Relaxed point defects in TaMn (Pm-3m)

Each is one defect in a periodic cell, named by the atoms that it adds and removes. Nearby atoms may have rearranged, and its site needn't be the most stable one. Unless it was free, the lattice is the bulk crystal's, which may come from another functional.

One Ta vacancy (Mn32Ta31, net moment 2.6 μB), relaxed in PBEsol:
63
Lattice="6.0514 -6.0514 -6.0514 6.0514 6.0514 -6.0514 6.0514 6.0514 6.0514" pbc="T T T"
Ta 9.082 0.006 -9.082
Ta 12.099 0.003 -9.126
Mn 7.567 -4.533 -7.567
Mn 7.566 -1.52 -7.566
Mn 7.566 1.513 -7.566
Mn 10.595 1.508 -7.564
Ta 6.057 0.011 -6.056
Ta 9.085 -0.008 -6.05
Ta 9.068 3.035 -6.063
Ta 12.11 3.017 -6.05
Ta 6.104 3.14 -6.104
Ta 6.047 -3.076 -6.047
Mn 4.554 1.526 -4.553
Mn 4.557 4.541 -4.557
Mn 4.53 -4.53 -4.529
Mn 4.543 -1.513 -4.543
Mn 7.567 -1.523 -4.545
Mn 7.57 1.516 -4.548
Mn 10.605 1.497 -4.525
Mn 7.567 4.535 -4.532
Mn 10.587 4.532 -4.548
Mn 13.625 4.536 -4.545
Ta 2.988 -2.988 -2.987
Ta 6.044 -3.031 -3.03
Ta 3.016 -0.013 -3.016
Ta 6.059 0 -3.034
Ta 9.098 -0.008 -3.026
Ta 3.036 3.025 -3.036
Ta 6.059 3.025 -3.046
Ta 9.087 3.015 -3.025
Ta 12.11 3.004 -3.026
Ta 9.077 6.043 -3.046
Ta 12.102 6.043 -3.034
Mn 4.538 -1.516 -1.515
Mn 7.571 -1.516 -1.515
Mn 10.584 -1.516 -1.515
Mn 4.535 1.503 -1.519
Mn 7.574 1.506 -1.515
Mn 10.609 1.493 -1.509
Mn 4.545 4.536 -1.522
Mn 7.566 4.536 -1.519
Mn 10.596 4.528 -1.515
Mn 7.567 7.557 -1.522
Mn 10.6 7.567 -1.519
Ta 2.911 -0.053 -0.052
Mn 0.006 -0.007 -0.006
Ta 6.04 -0.006 -0.005
Ta 9.126 0.003 0.004
Ta 3.026 3.004 -0.007
Ta 6.051 3.017 -0.007
Ta 9.082 3.02 0.007
Ta 6.057 6.046 0.012
Ta 9.085 6.052 -0.007
Ta 9.098 9.076 -0.007
Mn 1.509 1.493 1.494
Mn 4.525 1.497 1.498
Mn 7.564 1.508 1.509
Mn 4.548 4.532 1.517
Mn 7.566 4.536 1.514
Mn 7.57 7.554 1.517
Ta 3.026 3.015 3.016
Ta 6.064 3.035 3.036
Ta 6.104 5.998 3.141

One Mn vacancy (Mn31Ta32), relaxed in PBEsol:
63
Lattice="6.0514 -6.0514 -6.0514 6.0514 6.0514 -6.0514 6.0514 6.0514 6.0514" pbc="T T T"
Ta 9.081 -0.002 -9.076
Mn 7.564 -1.515 -7.562
Mn 7.564 1.513 -7.564
Mn 10.592 1.513 -7.567
Ta 9.079 -0.004 -6.053
Ta 9.079 3.03 -6.053
Ta 12.101 3.027 -6.055
Ta 6.079 -3.053 -6.024
Mn 4.541 -1.515 -4.539
Mn 7.564 -1.51 -4.539
Mn 4.539 1.513 -4.539
Mn 7.564 1.513 -4.539
Mn 10.59 1.513 -4.539
Mn 4.541 4.541 -4.539
Mn 7.564 4.535 -4.539
Mn 10.587 4.541 -4.539
Mn 13.616 4.539 -4.539
Ta 6.079 -3.053 -3.053
Ta 6.079 6.079 -3.053
Ta 9.05 6.079 -3.053
Ta 3.03 -3.024 -3.024
Ta 3.027 -0.002 -3.022
Ta 6.05 -0.004 -3.024
Ta 9.079 -0.004 -3.024
Ta 3.027 3.027 -3.022
Ta 6.05 3.03 -3.024
Ta 9.079 3.03 -3.024
Ta 12.101 3.027 -3.022
Ta 12.099 6.05 -3.024
Mn 1.513 -1.51 -1.51
Mn 4.539 -1.513 -1.513
Mn 7.564 -1.515 -1.515
Mn 4.536 1.513 -1.51
Mn 7.564 1.513 -1.513
Mn 10.592 1.513 -1.51
Mn 4.539 4.539 -1.513
Mn 7.564 4.541 -1.515
Mn 10.59 4.539 -1.513
Mn 7.564 7.564 -1.51
Mn 10.587 7.564 -1.515
Ta 0.027 0.027 0.027
Ta 2.998 0.027 0.027
Ta 6.047 -0.002 -0.002
Ta 9.081 -0.002 -0.002
Ta 2.998 2.998 0.027
Ta 6.047 3.027 -0.002
Ta 9.081 3.027 -0.002
Ta 6.05 6.05 -0.004
Ta 9.079 6.05 -0.004
Ta 12.101 6.047 -0.002
Ta 9.079 9.079 -0.004
Ta 12.101 9.081 -0.002
Mn 4.542 1.513 1.513
Mn 7.564 1.513 1.513
Mn 10.587 1.513 1.513
Mn 4.536 4.536 1.513
Mn 7.564 4.539 1.513
Mn 7.564 7.564 1.513
Ta 2.998 2.998 2.998
Ta 6.047 3.027 3.027
Ta 6.05 6.05 3.03
Mn 4.539 4.539 4.539
Mn 7.564 7.564 4.535
